Relaxed crystal structures

Li3NbO4 (Fmm2), relaxed in r2SCAN+rVV10:
{"group": "Fmm2", "cell": {"a": 8.348, "b": 5.826, "c": 5.829}, "sites": [["Li", "4a", 0, 0, 0.515], ["Li", "8b", 0.25, 0.25, 0.2589], ["Nb", "4a", 0, 0, 0.0288], ["O", "8c", 0, 0.2475, 0.2567], ["O", "8d", 0.2278, 0, -0.0001]]}

Na3NbO4 (C2), relaxed in r2SCAN+rVV10:
{"group": "C2", "cell": {"a": 10.396, "b": 4.631, "c": 9.179, "beta": 118.79}, "sites": [["Na", "4c", 0.1378, 0.5174, 0.9417], ["Na", "4c", 0.3734, 0.511, 0.3179], ["Na", "4c", 0.1167, 0.51, 0.4374], ["Nb", "4c", 0.1241, 0.0607, 0.1943], ["O", "4c", 0.1216, 0.4614, 0.1887], ["O", "4c", 0.0993, -0.0003, 0.9546], ["O", "4c", 0.3294, -0.0018, 0.2872], ["O", "4c", 0.1133, -0.0015, 0.3915]]}

Li3NbO4 (Cmcm), relaxed in r2SCAN+rVV10:
{"group": "Cmcm", "cell": {"a": 8.066, "b": 8.88, "c": 4.056}, "sites": [["Li", "4c", 0, 0.5961, 0.25], ["Li", "8g", 0.2528, 0.8925, 0.25], ["Nb", "4c", 0, 0.1558, 0.25], ["O", "4c", 0, 0.8829, 0.25], ["O", "4c", 0, 0.3651, 0.25], ["O", "8g", 0.2332, 0.1189, 0.25]]}

K3VO4 (I-42m), relaxed in r2SCAN+rVV10:
{"group": "I-42m", "cell": {"a": 6.478, "c": 6.907}, "sites": [["K", "2b", 0, 0, 0.5], ["K", "4d", 0, 0.5, 0.25], ["V", "2a", 0, 0, 0], ["O", "8i", 0.1536, 0.1536, 0.1424]]}

KNa2VO4 (I-42m), no spin, relaxed in r2SCAN+rVV10:
{"group": "I-42m", "cell": {"a": 5.725, "c": 7.141}, "sites": [["K", "2b", 0, 0, 0.5], ["Na", "4d", 0, 0.5, 0.25], ["V", "2a", 0, 0, 0], ["O", "8i", 0.1747, 0.1747, 0.1361]]}

Cs3VO4 (I-43m), relaxed in r2SCAN+rVV10:
{"group": "I-43m", "cell": {"a": 7.211}, "sites": [["Cs", "6b", 0, 0.5, 0.5], ["V", "2a", 0, 0, 0], ["O", "8c", 0.1379, 0.1379, 0.1379]]}

Cs3NbO4 (I-43m), relaxed in PBEsol:
{"group": "I-43m", "cell": {"a": 7.336}, "sites": [["Cs", "6b", 0, 0.5, 0.5], ["Nb", "2a", 0, 0, 0], ["O", "8c", 0.1462, 0.1462, 0.1462]]}

Li3NbO4 (P21/m), relaxed in r2SCAN+rVV10:
{"group": "P2_1/m", "cell": {"a": 7.318, "b": 3.981, "c": 6.23, "beta": 123.86}, "sites": [["Li", "2e", 0.6091, 0.25, 0.2263], ["Li", "2e", 0.176, 0.25, 0.4345], ["Li", "2e", 0.6306, 0.25, 0.6526], ["Nb", "2e", 0.1444, 0.25, 0.9133], ["O", "2e", 0.8963, 0.25, 0.06], ["O", "2e", 0.3417, 0.25, 0.8203], ["O", "2e", 0.3644, 0.25, 0.2869], ["O", "2e", 0.8679, 0.25, 0.5893]]}
